Relaxed crystal structures

Nd5CdTe4 (I4/m), relaxed in r2SCAN+rVV10:
{"group": "I4/m", "cell": {"a": 9.994, "c": 6.322}, "sites": [["Nd", "2a", 0, 0, 0], ["Nd", "8h", 0.2049, 0.4007, 0], ["Cd", "2b", 0, 0, 0.5], ["Te", "8h", 0.0969, 0.698, 0]]}

NdNiSi (P4/nmm), relaxed in r2SCAN+rVV10:
{"group": "P4/nmm", "origin": 2, "cell": {"a": 4.111, "c": 6.712}, "sites": [["Ni", "2a", 0.75, 0.25, 0], ["Nd", "2c", 0.25, 0.25, 0.6865], ["Si", "2c", 0.25, 0.25, 0.175]]}

NdNiBN (P4/nmm), relaxed in r2SCAN+rVV10:
{"group": "P4/nmm", "origin": 2, "cell": {"a": 3.608, "c": 7.557}, "sites": [["Ni", "2a", 0.75, 0.25, 0], ["Nd", "2c", 0.25, 0.25, 0.6723], ["B", "2c", 0.25, 0.25, 0.1516], ["N", "2c", 0.25, 0.25, 0.3439]]}

NdBCSe (Cmce), relaxed in r2SCAN+rVV10:
{"group": "Cmce", "cell": {"a": 16.911, "b": 5.447, "c": 5.447}, "sites": [["Nd", "8d", 0.1228, 0, 0], ["Se", "8d", 0.3124, 0, 0], ["B", "8f", 0, 0.3601, 0.86], ["C", "8f", 0, 0.1611, 0.661]]}

NdBCTe (Cmce), relaxed in r2SCAN+rVV10:
{"group": "Cmce", "cell": {"a": 20.041, "b": 5.469, "c": 5.47}, "sites": [["Nd", "8d", 0.1011, 0, 0], ["Te", "8d", 0.3236, 0, 0], ["B", "8f", 0, 0.3609, 0.8609], ["C", "8f", 0, 0.1611, 0.661]]}

Nd2B2C2TeSe (Aea2), relaxed in r2SCAN+rVV10:
{"group": "Aea2", "cell": {"a": 5.451, "b": 5.45, "c": 18.467}, "sites": [["Nd", "4a", 0, 0, 0.1124], ["Nd", "4a", 0, 0, 0.8902], ["Se", "4a", 0, 0, 0.672], ["Te", "4a", 0, 0, 0.3085], ["B", "8b", 0.3606, 0.8606, -0.0009], ["C", "8b", 0.1611, 0.6611, -0.0014]]}

Nd4B4C4TeSe2 (Cmce), relaxed in r2SCAN+rVV10:
{"group": "Cmce", "cell": {"a": 32.311, "b": 5.43, "c": 5.43}, "sites": [["Te", "4b", 0.5, 0, 0], ["Nd", "8d", 0.0624, 0, 0], ["Nd", "8d", 0.1836, 0, 0], ["Se", "8d", 0.2823, 0, 0], ["B", "16g", 0.1178, 0.3631, 0.8631], ["C", "16g", 0.1174, 0.1606, 0.6606]]}

NdBCS (Cmce), relaxed in r2SCAN:
{"group": "Cmce", "cell": {"a": 16.362, "b": 5.401, "c": 5.402}, "sites": [["Nd", "8d", 0.1297, 0, 0], ["S", "8d", 0.3134, 0, 0], ["B", "8f", 0, 0.36, 0.86], ["C", "8f", 0, 0.1611, 0.661]]}

Nd5B4C4S5 (Cmce), relaxed in r2SCAN+rVV10:
{"group": "Cmce", "cell": {"a": 40.209, "b": 5.407, "c": 5.407}, "sites": [["Nd", "4b", 0.5, 0, 0], ["Nd", "8d", 0.0989, 0, 0], ["Nd", "8d", 0.2017, 0, 0], ["S", "4a", 0, 0, 0], ["S", "8d", 0.4292, 0, 0], ["S", "8d", 0.2753, 0, 0], ["B", "16g", 0.1484, 0.3618, 0.8618], ["C", "16g", 0.148, 0.1608, 0.6608]]}

Nd5B4C4Se2S3 (Cmce), relaxed in r2SCAN+rVV10:
{"group": "Cmce", "cell": {"a": 40.865, "b": 5.429, "c": 5.429}, "sites": [["Nd", "4b", 0.5, 0, 0], ["Nd", "8d", 0.0969, 0, 0], ["Nd", "8d", 0.1973, 0, 0], ["S", "4a", 0, 0, 0], ["S", "8d", 0.4304, 0, 0], ["Se", "8d", 0.2755, 0, 0], ["B", "16g", 0.1457, 0.3618, 0.8618], ["C", "16g", 0.1453, 0.1606, 0.6607]]}

Nd7B8C8TeSeS3 (Aea2), relaxed in r2SCAN+rVV10:
{"group": "Aea2", "cell": {"a": 5.412, "b": 5.412, "c": 57.565}, "sites": [["Nd", "4a", 0, 0, 0.5], ["Nd", "4a", 0, 0, 0.0683], ["Nd", "4a", 0, 0, 0.9317], ["Nd", "4a", 0, 0, 0.1371], ["Nd", "4a", 0, 0, 0.8632], ["Nd", "4a", 0, 0, 0.206], ["Nd", "4a", 0, 0, 0.7952], ["S", "4a", 0, 0, 0.0001], ["S", "4a", 0, 0, 0.5494], ["S", "4a", 0, 0, 0.4506], ["Se", "4a", 0, 0, 0.7254], ["Te", "4a", 0, 0, 0.2689], ["B", "8b", 0.3625, 0.8626, 0.1034], ["C", "8b", 0.1608, 0.6607, 0.1033], ["B", "8b", 0.3626, 0.8626, 0.8965], ["C", "8b", 0.1607, 0.6608, 0.8966], ["B", "8b", 0.3624, 0.8624, 0.1691], ["C", "8b", 0.1609, 0.6609, 0.1688], ["B", "8b", 0.3626, 0.8626, 0.8309], ["C", "8b", 0.1609, 0.6609, 0.831]]}

NdFeSi (P4/nmm), relaxed in r2SCAN+rVV10:
{"group": "P4/nmm", "origin": 2, "cell": {"a": 4.139, "c": 6.802}, "sites": [["Fe", "2a", 0.75, 0.25, 0], ["Nd", "2c", 0.25, 0.25, 0.6759], ["Si", "2c", 0.25, 0.25, 0.183]]}

Nd7B8C8TeSeS3 (P1), relaxed in r2SCAN+rVV10:
{"group": "P1", "cell": {"a": 5.411, "b": 5.411, "c": 28.284, "alpha": 87.25, "beta": 87.25, "gamma": 89.84}, "sites": [["Nd", "1a", 0, 0.5, 0], ["Nd", "1a", 0.5001, -0.0001, 0], ["S", "1a", 0.9939, 0.9938, 0.0254], ["S", "1a", 0.4934, 0.4934, 0.0254], ["Se", "1a", 0.9733, 0.4735, 0.1066], ["Se", "1a", 0.4734, 0.9732, 0.1066], ["Nd", "1a", 0.9635, 0.9635, 0.1461], ["Nd", "1a", 0.4635, 0.4633, 0.1461], ["Nd", "1a", 0.9282, 0.9281, 0.2873], ["Nd", "1a", 0.4282, 0.4281, 0.2873], ["Nd", "1a", 0.8925, 0.8924, 0.4297], ["Nd", "1a", 0.3925, 0.3925, 0.4297], ["S", "1a", 0.8846, 0.3845, 0.4616], ["S", "1a", 0.3845, 0.8845, 0.4616], ["S", "1a", 0.8663, 0.8662, 0.5345], ["S", "1a", 0.3664, 0.3663, 0.5345], ["Nd", "1a", 0.8583, 0.3582, 0.5667], ["Nd", "1a", 0.3583, 0.8582, 0.5667], ["Nd", "1a", 0.8228, 0.3227, 0.7087], ["Nd", "1a", 0.3228, 0.8227, 0.7087], ["Nd", "1a", 0.7888, 0.2887, 0.8444], ["Nd", "1a", 0.2888, 0.7887, 0.8444], ["Te", "1a", 0.7734, 0.7733, 0.9061], ["Te", "1a", 0.2735, 0.2734, 0.9056], ["B", "1a", 0.3071, 0.807, 0.2199], ["B", "1a", 0.583, 0.0829, 0.2199], ["B", "1a", 0.8072, 0.5828, 0.2199], ["B", "1a", 0.0828, 0.3071, 0.2199], ["C", "1a", 0.1058, 0.6057, 0.2199], ["C", "1a", 0.7842, 0.2842, 0.22], ["C", "1a", 0.6057, 0.7843, 0.22], ["C", "1a", 0.2843, 0.1056, 0.22], ["B", "1a", 0.2735, 0.7735, 0.3533], ["B", "1a", 0.5498, 0.0497, 0.3533], ["B", "1a", 0.7737, 0.5496, 0.3533], ["B", "1a", 0.0496, 0.2736, 0.3533], ["C", "1a", 0.0725, 0.5724, 0.3529], ["C", "1a", 0.7511, 0.251, 0.3529], ["C", "1a", 0.5724, 0.7511, 0.3528], ["C", "1a", 0.2511, 0.0723, 0.3528], ["B", "1a", 0.2012, 0.2012, 0.6428], ["B", "1a", 0.4772, 0.4771, 0.6428], ["B", "1a", 0.7014, 0.977, 0.6427], ["B", "1a", 0.9771, 0.7014, 0.6427], ["C", "1a", -0.0001, -0.0002, 0.6432], ["C", "1a", 0.6785, 0.6784, 0.6432], ["C", "1a", 0.4997, 0.1785, 0.6433], ["C", "1a", 0.1785, 0.4996, 0.6433], ["B", "1a", 0.1683, 0.1682, 0.7763], ["B", "1a", 0.4434, 0.4433, 0.7763], ["B", "1a", 0.6683, 0.9429, 0.7773], ["B", "1a", 0.9429, 0.6681, 0.7773], ["C", "1a", 0.9662, 0.9661, 0.7778], ["C", "1a", 0.6448, 0.6447, 0.7778], ["C", "1a", 0.4663, 0.1451, 0.7766], ["C", "1a", 0.1452, 0.4662, 0.7766]]}

Nd7B8C8Te2SeS2 (P1), relaxed in r2SCAN+rVV10:
{"group": "P1", "cell": {"a": 5.422, "b": 5.422, "c": 29.09, "alpha": 87.32, "beta": 87.32, "gamma": 89.86}, "sites": [["Nd", "1a", 0, 0.5, 0], ["Nd", "1a", 0.4999, -0.0001, 0], ["S", "1a", 0.9941, 0.9941, 0.0238], ["S", "1a", 0.4939, 0.4938, 0.0237], ["S", "1a", 0.9752, 0.4755, 0.0987], ["S", "1a", 0.4754, 0.9751, 0.0987], ["Nd", "1a", 0.9674, 0.9675, 0.1304], ["Nd", "1a", 0.4673, 0.4672, 0.1304], ["Nd", "1a", 0.9328, 0.9327, 0.2686], ["Nd", "1a", 0.4327, 0.4328, 0.2686], ["Nd", "1a", 0.8983, 0.8986, 0.4061], ["Nd", "1a", 0.3985, 0.3982, 0.4061], ["Se", "1a", 0.8889, 0.389, 0.4443], ["Se", "1a", 0.3888, 0.8887, 0.4442], ["Te", "1a", 0.8674, 0.8673, 0.5303], ["Te", "1a", 0.3674, 0.3673, 0.5303], ["Nd", "1a", 0.8543, 0.3543, 0.5826], ["Nd", "1a", 0.3543, 0.8542, 0.5826], ["Nd", "1a", 0.8206, 0.3205, 0.7174], ["Nd", "1a", 0.3206, 0.8205, 0.7174], ["Nd", "1a", 0.7877, 0.2876, 0.849], ["Nd", "1a", 0.2877, 0.7876, 0.849], ["Te", "1a", 0.7728, 0.7728, 0.9085], ["Te", "1a", 0.2728, 0.2728, 0.9084], ["B", "1a", 0.3109, 0.8109, 0.2034], ["B", "1a", 0.5872, 0.0872, 0.2034], ["B", "1a", 0.811, 0.5871, 0.2034], ["B", "1a", 0.0871, 0.311, 0.2034], ["C", "1a", 0.1097, 0.6097, 0.2034], ["C", "1a", 0.7884, 0.2884, 0.2034], ["C", "1a", 0.6096, 0.7885, 0.2034], ["C", "1a", 0.2885, 0.1096, 0.2034], ["B", "1a", 0.2786, 0.7786, 0.3329], ["B", "1a", 0.5547, 0.0548, 0.3329], ["B", "1a", 0.7787, 0.5546, 0.3329], ["B", "1a", 0.0546, 0.2787, 0.3329], ["C", "1a", 0.0776, 0.5777, 0.3325], ["C", "1a", 0.7559, 0.2559, 0.3324], ["C", "1a", 0.5776, 0.756, 0.3324], ["C", "1a", 0.256, 0.0776, 0.3324], ["B", "1a", 0.1989, 0.1988, 0.653], ["B", "1a", 0.4745, 0.4744, 0.653], ["B", "1a", 0.6991, 0.9743, 0.6529], ["B", "1a", 0.9744, 0.699, 0.6529], ["C", "1a", 0.9975, 0.9975, 0.6531], ["C", "1a", 0.6758, 0.6757, 0.6531], ["C", "1a", 0.4974, 0.1758, 0.6532], ["C", "1a", 0.1759, 0.4973, 0.6532], ["B", "1a", 0.1664, 0.1664, 0.7831], ["B", "1a", 0.4419, 0.4418, 0.7831], ["B", "1a", 0.6666, 0.9415, 0.7834], ["B", "1a", 0.9416, 0.6665, 0.7834], ["C", "1a", 0.9645, 0.9645, 0.7837], ["C", "1a", 0.6434, 0.6434, 0.7837], ["C", "1a", 0.4645, 0.1435, 0.7835], ["C", "1a", 0.1436, 0.4644, 0.7835]]}
